Relaxed surfaces of Mo3S3Br (R-3)

Miller indices refer to the conventional cell with roughly a = 9.6 Å, c = 10.4 Å. A slab's termination, or an adsorbate's site, needn't be the most stable one. Unless it was free, the lattice is the bulk crystal's, which may come from another functional.

A (10-11) slab (4 Br, 12 Mo and 12 S atoms), relaxed in r2SCAN+rVV10:
28
Lattice="6.5016 0 0 -0.4911 6.483 0 0 0 25.7964" pbc="T T F"
S 3.864 2.009 7.19
Br 0.587 0.729 7.606
Mo 1.83 2.999 7.938
S 3.019 5.07 8.165
S -0.159 4.025 8.814
Mo 2.818 0.844 9.059
Mo 4.016 3.163 9.316
Mo 0.536 1.934 9.977
Mo 1.814 4.273 10.217
S 4.741 1.089 10.468
S 1.551 0.01 11.052
Mo 2.785 2.003 11.51
Br 4.016 4.359 11.698
S 0.691 3.146 12.034
S 3.355 1.218 13.763
Br 0.03 0.005 14.099
Mo 1.261 2.361 14.286
S 2.495 4.354 14.744
S 5.806 3.275 15.328
Mo 2.232 0.091 15.579
Mo 3.51 2.43 15.819
Mo 0.03 1.201 16.48
Mo 1.228 3.52 16.737
S 4.205 0.339 16.983
S 0.536 5.776 17.632
Mo 2.216 1.365 17.859
Br 3.459 3.635 18.191
S 0.181 2.355 18.607

A (11-23) slab (8 Br, 24 Mo and 24 S atoms), relaxed in r2SCAN+rVV10:
56
Lattice="6.5016 0 0 0.4911 14.9627 0 0 0 28.2281" pbc="T T F"
Br 1.851 14.549 7.211
S 4.564 0.598 8.148
Mo 4.047 13.388 8.126
S 2.897 11.306 8.218
S 5.955 12.233 8.989
Mo 2.519 0.467 9.417
Mo 1.78 13.12 9.484
Br 1.129 8.602 10
Mo 5.17 14.289 10.245
Mo 3.926 11.916 10.31
S 0.51 0.219 10.727
Mo 3.288 7.42 10.909
S 4.416 9.524 10.869
S 2.169 5.335 11.095
S 3.644 1.262 11.371
S 1.849 11.975 11.614
S 5.246 6.328 11.744
Mo 2.928 14.097 11.688
Mo 2.302 9.581 12.183
Mo 1.084 7.209 12.282
Br 5.133 12.86 12.489
Br 0.582 2.781 12.943
Mo 4.481 8.382 13.025
Mo 3.254 6.05 13.131
S 6.801 9.28 13.505
Mo 2.832 1.591 13.739
S 3.868 3.73 13.809
S 2.074 14.482 14.042
S 3.445 10.285 14.186
S 1.161 6.074 14.419
Mo 2.197 8.213 14.489
S 4.729 0.524 14.723
Mo 1.774 3.754 15.097
Mo 0.547 1.422 15.203
Br 4.446 7.023 15.285
Br 6.888 11.906 15.74
Mo 3.945 2.595 15.946
Mo 2.727 0.223 16.045
S 6.284 3.476 16.484
Mo 2.591 10.67 16.54
S 3.67 12.792 16.614
S 1.384 8.542 16.857
S 2.859 4.469 17.133
Mo 1.74 2.384 17.319
S 0.612 0.28 17.359
S 4.519 9.585 17.501
Mo 1.593 12.851 17.919
Mo 0.349 10.477 17.983
Br 3.899 1.202 18.228
Mo 3.74 11.647 18.744
Mo 2.509 9.337 18.811
S 6.066 12.534 19.239
S 2.622 13.461 20.01
S 0.465 9.206 20.081
Mo 1.472 11.378 20.102
Br 3.668 10.218 21.017

A (2-1-13) slab (8 Br, 24 Mo and 24 S atoms), relaxed in r2SCAN+rVV10:
56
Lattice="6.5016 0 0 -0.4911 14.9627 0 0 0 28.2281" pbc="T T F"
Br 1.365 0.352 7.243
S 4.586 1.704 7.426
Mo 2.532 2.34 8.528
Mo 3.066 14.898 8.668
S 0.515 2.925 9.727
S 3.672 4.138 9.659
Mo 1.273 0.521 9.925
Mo 4.691 1.905 9.866
S 1.886 13.275 9.947
Br 0.606 6.349 10.028
S 4.97 14.462 10.034
S 3.795 7.67 10.194
Mo 2.441 2.612 11.143
Mo 3.43 0.028 11.297
Mo 1.8 8.289 11.334
Mo 2.875 5.798 11.384
S 1.339 0.857 12.307
Br 4.635 2.055 12.524
S 2.961 10.05 12.45
Mo 3.976 7.816 12.639
S -0.193 8.856 12.569
Mo 0.554 6.462 12.688
S 1.582 4.252 12.808
S 4.742 5.444 12.817
Br 0.081 12.224 12.926
S 3.417 13.408 13.142
Mo 1.769 8.46 13.947
Mo 2.74 5.916 14.088
Mo 1.306 14.205 14.14
Mo 2.277 11.661 14.281
S 0.629 6.714 15.086
Br 3.965 7.897 15.302
S 2.955 0.906 15.42
S 5.805 14.678 15.411
Mo 3.492 13.659 15.54
Mo 0.07 12.305 15.589
Br -0.098 3.104 15.704
S 4.239 11.265 15.659
S 1.085 10.071 15.778
S 3.198 4.302 15.922
Mo 1.171 14.324 16.844
Mo 1.107 5.131 16.931
Mo 2.246 11.833 16.894
Mo 2.096 2.547 17.085
S 0.25 12.451 18.034
S 5.578 5.659 18.194
Br 3.44 13.772 18.2
Mo 3.264 4.638 18.303
S 2.16 6.847 18.281
Mo 6.347 3.254 18.362
S 4.022 2.233 18.501
S 0.865 1.021 18.569
Mo 0.98 5.223 19.56
Mo 2.005 2.819 19.7
S -0.049 3.455 20.803
Br 3.172 4.807 20.985

A (01-12) slab (6 Br, 18 Mo and 18 S atoms), relaxed in r2SCAN+rVV10:
42
Lattice="6.5016 0 0 0 9.5356 0 0 0 28.8573" pbc="T T F"
Br 1.23 9.496 7.22
S 4.426 1.216 7.782
Mo 3.428 8.678 8.449
Mo 2.389 1.489 9.041
S 2.281 6.728 9.206
S 5.337 7.867 9.613
Mo 1.166 8.847 9.823
Mo 4.555 0.673 10.179
S 0.384 1.665 10.364
S 3.51 2.862 10.65
Mo 3.323 7.975 10.995
Mo 2.314 0.922 11.608
Br 0.566 4.801 11.679
S 1.224 8.407 12.198
S 3.985 5.935 12.274
Br 4.524 0.028 12.754
Mo 2.768 3.92 12.828
Mo 1.835 6.324 13.424
S 1.52 1.974 13.75
S 4.676 3.161 14.055
Mo 0.442 4.067 14.229
Mo 4.095 5.469 14.628
S 6.363 6.375 14.802
S 3.017 7.561 15.108
Mo 2.702 3.211 15.433
Mo 1.769 5.616 16.03
Br 0.013 9.507 16.103
S 0.552 3.601 16.583
S 3.313 1.129 16.659
Br 3.971 4.735 17.178
Mo 2.223 8.613 17.249
Mo 1.214 1.561 17.863
S 1.027 6.674 18.207
S 4.153 7.87 18.494
Mo 6.483 8.863 18.679
Mo 3.371 0.688 19.035
S 5.702 1.668 19.244
S 2.256 2.807 19.651
Mo 2.148 8.047 19.816
Mo 1.109 0.857 20.408
S 0.111 8.32 21.075
Br 3.307 0.039 21.637
